Relaxed structures from a DFT study of interstitial He at the 1/2⟨110⟩ 60° dislocation in Ir (Fm-3m)

They can include metastable forms and reference structures, such as a clean host or a free molecule. Learned potentials proposed many of the starting structures, and made any amorphous part.

The defect in the dipole's cell (HeIr630), relaxed in PBEsol with the first 420 atoms held:
631
Lattice="41.2196 0 -0.6772 1.2199 26.5685 0.7014 0 0 8.1259" pbc="T T T"
Ir 24.336 1.26 -0.314
Ir 26.027 3.374 -0.24
Ir 32.51 5.323 -0.163
Ir 27.737 5.492 -0.171
Ir 22.82 5.698 -0.175
Ir 40.429 3.069 -0.131
Ir 37.247 5.254 -0.142
Ir 34.148 7.5 -0.118
Ir 38.822 7.468 -0.115
Ir 29.502 7.641 -0.119
Ir 24.94 7.872 -0.109
Ir 20.484 8.04 -0.073
Ir 35.735 9.694 -0.085
Ir 40.367 9.702 -0.11
Ir 31.114 9.81 -0.072
Ir 26.536 10.019 -0.053
Ir 16.011 7.983 0.024
Ir 21.998 10.23 -0.01
Ir 23.564 12.403 0.025
Ir 17.475 10.246 0.074
Ir 19.005 12.484 0.07
Ir 15.953 14.682 0.139
Ir 20.551 14.695 0.09
Ir 22.118 16.889 0.12
Ir 12.946 10.178 0.213
Ir 14.444 12.432 0.158
Ir 11.351 14.57 0.23
Ir 11.497 7.925 0.259
Ir 9.859 12.287 0.304
Ir 23.893 25.694 0.313
Ir 8.376 9.992 0.387
Ir 5.27 12.09 0.448
Ir 6.76 14.384 0.36
Ir 3.665 16.476 0.445
Ir 2.274 7.549 0.544
Ir 6.922 7.704 0.468
Ir 3.773 9.811 0.503
Ir 2.172 14.21 0.516
Ir 2.463 0.949 0.604
Ir 3.997 3.19 0.607
Ir 0.762 5.301 0.563
Ir 5.506 5.436 0.586
Ir 0.671 11.952 0.553
Ir 7.292 1.122 0.678
Ir 8.803 3.365 0.669
Ir 10.305 5.602 0.677
Ir 12.145 1.304 0.775
Ir 17.028 1.386 0.948
Ir 13.699 3.519 0.879
Ir 21.9 1.357 1.022
Ir 18.641 3.585 1.041
Ir 23.597 3.489 1.104
Ir 15.245 5.711 1.092
Ir 34.88 5.274 1.2
Ir 39.614 5.263 1.228
Ir 30.131 5.398 1.186
Ir 25.317 5.599 1.183
Ir 20.22 5.746 1.175
Ir 36.484 7.469 1.239
Ir 41.159 7.496 1.235
Ir 31.819 7.558 1.235
Ir 27.206 7.746 1.238
Ir 18.258 8.008 1.315
Ir 22.705 7.995 1.259
Ir 33.421 9.737 1.276
Ir 38.051 9.682 1.26
Ir 28.818 9.905 1.289
Ir 24.265 10.141 1.319
Ir 3.972 20.985 1.343
Ir 19.733 10.259 1.379
Ir 25.842 12.299 1.363
Ir 21.284 12.469 1.398
Ir 22.851 14.649 1.43
Ir 5.482 23.209 1.39
Ir 6.988 25.452 1.382
Ir 13.752 7.978 1.495
Ir 15.216 10.219 1.49
Ir 16.726 12.467 1.462
Ir 13.652 14.636 1.533
Ir 18.251 14.704 1.465
Ir 15.171 16.891 1.512
Ir 19.802 16.921 1.481
Ir 12.038 19.034 1.535
Ir 16.707 19.131 1.51
Ir 21.382 19.122 1.511
Ir 8.789 21.141 1.481
Ir 13.537 21.285 1.504
Ir 18.272 21.353 1.531
Ir 10.291 23.387 1.456
Ir 15.081 23.522 1.514
Ir 11.82 25.629 1.454
Ir 12.154 12.372 1.579
Ir 9.054 14.484 1.645
Ir 10.546 16.768 1.584
Ir 7.398 18.868 1.626
Ir 23.007 21.306 1.554
Ir 19.867 23.557 1.579
Ir 16.652 25.742 1.564
Ir 21.483 25.749 1.647
Ir 9.222 7.81 1.74
Ir 10.664 10.097 1.656
Ir 7.565 12.187 1.735
Ir 5.95 16.577 1.71
Ir 6.079 9.893 1.807
Ir 4.466 14.286 1.794
Ir 1.602 3.119 1.934
Ir 3.131 5.362 1.928
Ir 4.603 7.618 1.871
Ir 1.461 9.747 1.895
Ir 2.972 12.011 1.86
Ir 4.875 1.031 1.997
Ir 6.399 3.274 1.99
Ir 7.892 5.521 1.958
Ir 9.719 1.218 2.072
Ir 11.224 3.461 2.081
Ir 14.583 1.353 2.225
Ir 19.468 1.397 2.347
Ir 16.165 3.555 2.34
Ir 12.782 5.647 2.277
Ir 24.336 1.26 2.395
Ir 21.138 3.581 2.435
Ir 26.027 3.374 2.469
Ir 32.51 5.323 2.546
Ir 27.737 5.492 2.538
Ir 17.706 5.741 2.507
Ir 22.82 5.698 2.534
Ir 40.429 3.069 2.577
Ir 37.247 5.254 2.567
Ir 34.148 7.5 2.59
Ir 38.822 7.468 2.594
Ir 29.502 7.641 2.589
Ir 24.94 7.872 2.6
Ir 20.484 8.04 2.636
Ir 35.735 9.694 2.624
Ir 40.367 9.702 2.598
Ir 31.114 9.81 2.636
Ir 16.011 7.983 2.732
Ir 26.536 10.019 2.656
Ir 21.998 10.23 2.698
Ir 23.564 12.403 2.733
Ir 4.559 25.355 2.693
Ir 17.475 10.246 2.783
Ir 19.005 12.484 2.778
Ir 15.953 14.682 2.848
Ir 20.551 14.695 2.799
Ir 17.486 16.921 2.847
Ir 22.118 16.889 2.828
Ir 6.395 21.055 2.807
Ir 11.166 21.22 2.848
Ir 7.888 23.301 2.78
Ir 12.688 23.464 2.837
Ir 9.407 25.544 2.772
Ir 12.946 10.178 2.922
Ir 14.444 12.432 2.867
Ir 11.351 14.57 2.938
Ir 12.857 16.839 2.896
Ir 9.711 18.96 2.923
Ir 14.371 19.093 2.871
Ir 19.045 19.142 2.863
Ir 15.905 21.333 2.87
Ir 20.639 21.343 2.898
Ir 17.475 23.554 2.904
Ir 14.233 25.7 2.857
Ir 11.497 7.925 2.968
Ir 9.859 12.287 3.013
Ir 8.244 16.68 2.993
Ir 22.258 23.529 2.953
Ir 23.893 25.694 3.022
Ir 19.07 25.762 2.969
Ir 8.376 9.992 3.096
Ir 6.76 14.384 3.069
Ir 5.106 18.754 3.079
Ir 6.922 7.704 3.177
Ir 3.773 9.811 3.212
Ir 5.27 12.09 3.156
Ir 2.172 14.21 3.225
Ir 3.665 16.476 3.154
Ir 2.463 0.949 3.312
Ir 3.997 3.19 3.316
Ir 0.762 5.301 3.272
Ir 5.506 5.436 3.295
Ir 2.274 7.549 3.253
Ir 0.671 11.952 3.262
Ir 7.292 1.122 3.386
Ir 8.803 3.365 3.377
Ir 10.305 5.602 3.386
Ir 12.145 1.304 3.484
Ir 13.699 3.519 3.587
Ir 17.028 1.386 3.657
Ir 21.9 1.357 3.731
Ir 18.641 3.585 3.749
Ir 23.597 3.489 3.813
Ir 15.245 5.711 3.801
Ir 34.88 5.274 3.908
Ir 39.614 5.263 3.937
Ir 30.131 5.398 3.894
Ir 25.317 5.599 3.892
Ir 20.22 5.746 3.883
Ir 36.484 7.469 3.947
Ir 41.159 7.496 3.944
Ir 31.819 7.558 3.943
Ir 27.206 7.746 3.947
Ir 18.258 8.008 4.023
Ir 22.705 7.995 3.968
Ir 33.421 9.737 3.985
Ir 38.051 9.682 3.968
Ir 28.818 9.905 3.998
Ir 24.265 10.141 4.028
Ir 19.733 10.259 4.088
Ir 25.842 12.299 4.071
Ir 21.284 12.469 4.106
Ir 22.851 14.649 4.139
Ir 3.972 20.985 4.051
Ir 5.482 23.209 4.098
Ir 6.988 25.452 4.091
Ir 13.752 7.978 4.203
Ir 15.216 10.219 4.199
Ir 16.726 12.467 4.17
Ir 13.652 14.636 4.241
Ir 18.251 14.704 4.174
Ir 15.171 16.891 4.221
Ir 19.802 16.921 4.19
Ir 12.038 19.034 4.244
Ir 16.707 19.132 4.218
Ir 21.382 19.122 4.219
Ir 8.789 21.141 4.19
Ir 13.537 21.285 4.213
Ir 18.272 21.353 4.239
Ir 10.291 23.387 4.164
Ir 15.081 23.522 4.222
Ir 11.82 25.629 4.163
Ir 12.154 12.372 4.288
Ir 10.546 16.768 4.292
Ir 7.398 18.868 4.335
Ir 23.007 21.306 4.263
Ir 19.867 23.557 4.287
Ir 16.652 25.742 4.273
Ir 9.222 7.81 4.449
Ir 10.664 10.097 4.365
Ir 7.565 12.187 4.444
Ir 9.054 14.484 4.353
Ir 5.95 16.577 4.419
Ir 21.483 25.749 4.355
Ir 6.079 9.893 4.516
Ir 4.466 14.286 4.503
Ir 1.602 3.119 4.642
Ir 3.131 5.362 4.637
Ir 4.603 7.618 4.579
Ir 1.461 9.747 4.604
Ir 2.972 12.011 4.569
Ir 4.875 1.031 4.705
Ir 6.399 3.274 4.699
Ir 7.892 5.521 4.667
Ir 9.719 1.218 4.78
Ir 11.224 3.461 4.79
Ir 14.583 1.353 4.933
Ir 16.165 3.555 5.048
Ir 12.782 5.647 4.985
Ir 24.336 1.26 5.103
Ir 19.468 1.397 5.056
Ir 21.138 3.581 5.144
Ir 26.027 3.374 5.178
Ir 27.737 5.492 5.246
Ir 17.706 5.741 5.216
Ir 22.82 5.698 5.243
Ir 40.429 3.069 5.286
Ir 32.51 5.323 5.254
Ir 37.247 5.254 5.275
Ir 34.148 7.5 5.299
Ir 38.822 7.468 5.302
Ir 29.502 7.641 5.298
Ir 24.94 7.872 5.308
Ir 20.484 8.04 5.344
Ir 35.735 9.694 5.333
Ir 40.367 9.702 5.307
Ir 31.114 9.81 5.345
Ir 16.011 7.983 5.441
Ir 26.536 10.019 5.365
Ir 21.998 10.23 5.407
Ir 23.564 12.403 5.442
Ir 4.559 25.355 5.402
Ir 17.475 10.246 5.492
Ir 19.005 12.484 5.487
Ir 20.551 14.695 5.508
Ir 22.118 16.889 5.537
Ir 6.395 21.055 5.516
Ir 7.888 23.301 5.489
Ir 12.688 23.464 5.546
Ir 9.407 25.544 5.481
Ir 12.946 10.178 5.63
Ir 14.444 12.432 5.576
Ir 11.351 14.57 5.647
Ir 15.953 14.682 5.556
Ir 12.857 16.839 5.605
Ir 17.486 16.921 5.556
Ir 9.711 18.96 5.631
Ir 14.371 19.093 5.58
Ir 19.045 19.142 5.572
Ir 11.166 21.22 5.557
Ir 15.905 21.333 5.579
Ir 20.639 21.343 5.607
Ir 17.475 23.554 5.613
Ir 14.233 25.7 5.565
Ir 11.497 7.925 5.676
Ir 9.859 12.287 5.722
Ir 8.244 16.68 5.702
Ir 22.258 23.529 5.662
Ir 23.893 25.694 5.73
Ir 19.07 25.762 5.678
Ir 8.376 9.992 5.804
Ir 6.76 14.384 5.778
Ir 5.106 18.754 5.788
Ir 6.922 7.704 5.885
Ir 3.773 9.811 5.921
Ir 5.27 12.09 5.865
Ir 2.172 14.21 5.933
Ir 3.665 16.476 5.862
Ir 2.463 0.949 6.021
Ir 3.997 3.19 6.024
Ir 0.762 5.301 5.981
Ir 5.506 5.436 6.003
Ir 2.274 7.549 5.961
Ir 0.671 11.952 5.971
Ir 7.292 1.122 6.095
Ir 8.803 3.365 6.086
Ir 10.305 5.602 6.094
Ir 12.145 1.304 6.192
Ir 13.699 3.519 6.296
Ir 17.028 1.386 6.366
Ir 21.9 1.357 6.439
Ir 23.597 3.489 6.521
Ir 18.641 3.585 6.458
Ir 15.245 5.711 6.509
Ir 34.88 5.274 6.617
Ir 39.614 5.263 6.645
Ir 30.131 5.398 6.603
Ir 25.317 5.599 6.6
Ir 20.22 5.746 6.592
Ir 36.484 7.469 6.656
Ir 41.159 7.496 6.652
Ir 31.819 7.558 6.652
Ir 27.206 7.746 6.655
Ir 18.258 8.008 6.732
Ir 22.705 7.995 6.677
Ir 33.421 9.737 6.694
Ir 38.051 9.682 6.677
Ir 28.818 9.905 6.707
Ir 24.265 10.141 6.737
Ir 19.733 10.259 6.796
Ir 25.842 12.299 6.78
Ir 21.284 12.469 6.815
Ir 22.851 14.649 6.848
Ir 3.972 20.985 6.76
Ir 5.482 23.209 6.807
Ir 6.988 25.452 6.799
Ir 13.752 7.978 6.912
Ir 15.216 10.219 6.908
Ir 16.726 12.467 6.879
Ir 18.251 14.704 6.882
Ir 15.171 16.891 6.929
Ir 19.802 16.921 6.899
Ir 16.707 19.132 6.927
Ir 21.382 19.122 6.928
Ir 8.789 21.141 6.899
Ir 13.537 21.285 6.922
Ir 18.272 21.353 6.948
Ir 10.291 23.387 6.873
Ir 15.081 23.522 6.931
Ir 11.82 25.629 6.871
Ir 12.154 12.372 6.997
Ir 13.652 14.636 6.95
Ir 10.546 16.768 7.001
Ir 7.398 18.868 7.043
Ir 12.038 19.034 6.952
Ir 23.007 21.306 6.971
Ir 19.867 23.557 6.996
Ir 16.652 25.742 6.982
Ir 10.664 10.097 7.074
Ir 9.054 14.484 7.062
Ir 5.95 16.577 7.128
Ir 21.483 25.749 7.064
Ir 9.222 7.81 7.158
Ir 6.079 9.893 7.224
Ir 7.565 12.187 7.153
Ir 4.466 14.286 7.211
Ir 3.131 5.362 7.346
Ir 4.603 7.618 7.288
Ir 1.461 9.747 7.313
Ir 2.972 12.011 7.277
Ir 4.875 1.031 7.414
Ir 1.602 3.119 7.351
Ir 6.399 3.274 7.407
Ir 7.892 5.521 7.376
Ir 9.719 1.218 7.489
Ir 11.224 3.461 7.498
Ir 14.583 1.353 7.642
Ir 12.782 5.647 7.694
Ir 19.468 1.397 7.765
Ir 16.165 3.555 7.757
Ir 21.138 3.581 7.852
Ir 17.706 5.741 7.925
Ir 4.559 25.355 8.11
Ir 6.395 21.055 8.225
Ir 7.888 23.301 8.198
Ir 9.407 25.544 8.19
Ir 12.857 16.839 8.313
Ir 17.486 16.921 8.265
Ir 9.711 18.96 8.34
Ir 14.371 19.093 8.289
Ir 19.045 19.142 8.28
Ir 11.166 21.22 8.266
Ir 15.905 21.333 8.287
Ir 20.639 21.343 8.316
Ir 12.688 23.464 8.254
Ir 17.475 23.554 8.321
Ir 14.233 25.7 8.274
Ir 8.244 16.68 8.411
Ir 22.258 23.529 8.371
Ir 19.07 25.762 8.387
Ir 5.106 18.754 8.497
Ir 29.19 1.04 -0.291
Ir 34.024 0.856 -0.248
Ir 38.858 0.861 -0.174
Ir 35.643 3.053 -0.186
Ir 30.86 3.161 -0.219
Ir 37.291 11.901 -0.065
Ir 38.822 14.132 -0.057
Ir 40.338 16.37 -0.082
Ir 41.807 18.61 -0.07
Ir 32.691 11.984 -0.033
Ir 28.118 12.181 -0.007
Ir 34.263 14.155 -0.003
Ir 29.707 14.353 0.034
Ir 35.818 16.351 0.019
Ir 25.143 14.568 0.063
Ir 31.283 16.51 0.075
Ir 26.721 16.736 0.105
Ir 37.3 18.62 0.099
Ir 32.869 18.659 0.116
Ir 28.325 18.898 0.156
Ir 23.709 19.071 0.158
Ir 35.373 20.855 0.224
Ir 30.06 21.049 0.236
Ir 25.355 21.241 0.208
Ir 40.306 20.887 0.314
Ir 31.889 23.16 0.289
Ir 27.041 23.384 0.27
Ir 28.727 25.503 0.34
Ir 36.887 23.014 0.38
Ir 33.592 25.267 0.377
Ir 41.821 23.082 0.507
Ir 38.491 25.222 0.457
Ir 36.434 0.837 1.135
Ir 31.619 0.921 1.083
Ir 26.764 1.154 1.053
Ir 28.45 3.264 1.123
Ir 38.032 3.047 1.194
Ir 33.253 3.091 1.15
Ir 41.104 14.156 1.25
Ir 34.991 11.924 1.306
Ir 39.59 11.912 1.263
Ir 30.399 12.072 1.333
Ir 36.541 14.129 1.329
Ir 38.077 16.356 1.326
Ir 2.143 25.288 1.281
Ir 31.983 14.241 1.371
Ir 27.428 14.465 1.403
Ir 33.553 16.399 1.406
Ir 29.008 16.629 1.447
Ir 39.55 18.606 1.38
Ir 24.424 16.825 1.467
Ir 35.079 18.56 1.457
Ir 30.617 18.785 1.499
Ir 26.026 18.999 1.513
Ir 32.549 20.933 1.557
Ir 37.869 20.862 1.617
Ir 27.721 21.152 1.567
Ir 29.451 23.283 1.631
Ir 24.647 23.471 1.614
Ir 34.341 23.021 1.663
Ir 31.15 25.387 1.709
Ir 26.306 25.609 1.683
Ir 2.841 18.651 1.844
Ir 39.357 23.051 1.782
Ir 36.042 25.195 1.771
Ir 0.055 0.894 1.912
Ir 1.386 16.405 1.881
Ir 40.928 25.248 1.872
Ir 29.192 1.041 2.422
Ir 34.024 0.856 2.46
Ir 38.849 0.853 2.531
Ir 35.643 3.053 2.523
Ir 30.857 3.166 2.489
Ir 1.553 20.94 2.473
Ir 37.291 11.9 2.641
Ir 38.823 14.13 2.647
Ir 40.338 16.371 2.625
Ir 41.808 18.616 2.633
Ir 32.691 11.983 2.674
Ir 28.118 12.182 2.701
Ir 34.262 14.156 2.709
Ir 29.705 14.352 2.743
Ir 35.819 16.35 2.726
Ir 3.069 23.129 2.672
Ir 25.142 14.568 2.771
Ir 31.283 16.511 2.784
Ir 26.722 16.736 2.813
Ir 37.301 18.607 2.794
Ir 32.866 18.653 2.841
Ir 28.327 18.895 2.86
Ir 23.709 19.071 2.867
Ir 35.042 20.834 2.922
Ir 30.074 21.047 2.904
Ir 25.351 21.24 2.915
Ir 40.326 20.882 3
Ir 31.896 23.162 3
Ir 27.04 23.384 2.979
Ir 28.729 25.503 3.047
Ir 36.811 22.944 3.075
Ir 33.606 25.251 3.093
Ir 41.827 23.084 3.208
Ir 38.467 25.196 3.161
Ir 36.428 0.836 3.841
Ir 31.614 0.931 3.791
Ir 26.764 1.154 3.762
Ir 28.449 3.265 3.832
Ir 38.032 3.047 3.902
Ir 33.254 3.09 3.858
Ir 34.991 11.923 4.014
Ir 39.589 11.915 3.972
Ir 30.399 12.071 4.041
Ir 36.544 14.121 4.037
Ir 41.103 14.157 3.959
Ir 38.079 16.35 4.033
Ir 2.146 25.29 3.987
Ir 31.981 14.236 4.08
Ir 27.425 14.46 4.112
Ir 33.549 16.398 4.115
Ir 39.561 18.598 4.079
Ir 29.005 16.627 4.153
Ir 24.425 16.824 4.176
Ir 35.076 18.557 4.189
Ir 30.609 18.79 4.207
Ir 26.027 18.998 4.22
Ir 32.38 20.893 4.223
Ir 37.994 20.848 4.324
Ir 27.725 21.152 4.269
Ir 29.45 23.284 4.34
Ir 24.645 23.471 4.322
Ir 34.375 22.989 4.407
Ir 31.157 25.38 4.417
Ir 26.306 25.608 4.391
Ir 39.409 23.067 4.488
Ir 36.038 25.193 4.477
Ir 0.06 0.898 4.619
Ir 1.385 16.406 4.589
Ir 2.838 18.652 4.555
Ir 40.944 25.26 4.578
Ir 29.192 1.039 5.127
Ir 34.02 0.858 5.167
Ir 38.866 0.867 5.242
Ir 35.645 3.053 5.231
Ir 30.859 3.164 5.197
Ir 1.52 20.938 5.18
Ir 40.338 16.372 5.335
Ir 41.809 18.613 5.345
Ir 37.291 11.9 5.351
Ir 32.691 11.982 5.383
Ir 28.117 12.18 5.41
Ir 38.822 14.132 5.358
Ir 34.263 14.154 5.416
Ir 35.822 16.335 5.434
Ir 3.06 23.125 5.38
Ir 29.703 14.349 5.452
Ir 25.142 14.568 5.48
Ir 31.271 16.49 5.493
Ir 26.722 16.737 5.523
Ir 32.837 18.624 5.543
Ir 37.325 18.575 5.487
Ir 35.742 20.783 5.541
Ir 28.326 18.897 5.569
Ir 23.71 19.072 5.576
Ir 30.069 21.05 5.617
Ir 25.365 21.24 5.623
Ir 40.33 20.888 5.731
Ir 31.921 23.143 5.701
Ir 27.041 23.385 5.687
Ir 36.957 23.059 5.8
Ir 33.595 25.251 5.796
Ir 28.727 25.502 5.756
Ir 41.823 23.091 5.92
Ir 38.521 25.239 5.869
He 34.002 20.825 5.959
Ir 31.611 0.935 6.498
Ir 26.765 1.154 6.47
Ir 28.449 3.265 6.541
Ir 36.433 0.841 6.551
Ir 38.034 3.049 6.611
Ir 33.256 3.089 6.567
Ir 34.991 11.923 6.724
Ir 39.589 11.914 6.681
Ir 36.545 14.119 6.747
Ir 41.103 14.157 6.668
Ir 38.078 16.352 6.747
Ir 2.145 25.29 6.696
Ir 30.399 12.071 6.751
Ir 31.983 14.236 6.789
Ir 27.425 14.459 6.821
Ir 33.553 16.405 6.825
Ir 39.556 18.608 6.804
Ir 29.004 16.627 6.866
Ir 24.424 16.824 6.884
Ir 35.092 18.572 6.861
Ir 30.601 18.786 6.92
Ir 26.027 18.997 6.93
Ir 32.295 20.9 7.035
Ir 37.932 20.871 7.032
Ir 27.718 21.152 6.984
Ir 29.448 23.282 7.047
Ir 24.645 23.47 7.031
Ir 34.38 23.065 7.134
Ir 31.153 25.382 7.125
Ir 26.306 25.608 7.1
Ir 39.38 23.069 7.204
Ir 36.06 25.206 7.179
Ir 0.059 0.897 7.33
Ir 1.386 16.405 7.298
Ir 2.839 18.652 7.264
Ir 40.937 25.256 7.29
Ir 1.499 20.936 7.885
Ir 3.053 23.122 8.087
